Relaxed crystal structures

Cd5SeS4 (P21), relaxed in r2SCAN+rVV10:
{"group": "P2_1", "cell": {"a": 11.048, "b": 6.797, "c": 7.235, "beta": 109.09}, "sites": [["Cd", "2a", 0.1989, -0.0167, 0.9358], ["Cd", "2a", 0.4018, 0, 0.5369], ["Cd", "2a", 0.5933, 0, 0.1331], ["Cd", "2a", 0.7989, 0.0002, 0.7205], ["Cd", "2a", 0.0071, 0.0002, 0.3399], ["Se", "2a", 0.1996, 0.3727, 0.9347], ["S", "2a", 0.4025, 0.3736, 0.5355], ["S", "2a", 0.6012, 0.3732, 0.1351], ["S", "2a", 0.7961, 0.3733, 0.7272], ["S", "2a", 0.0003, 0.3733, 0.3347]]}
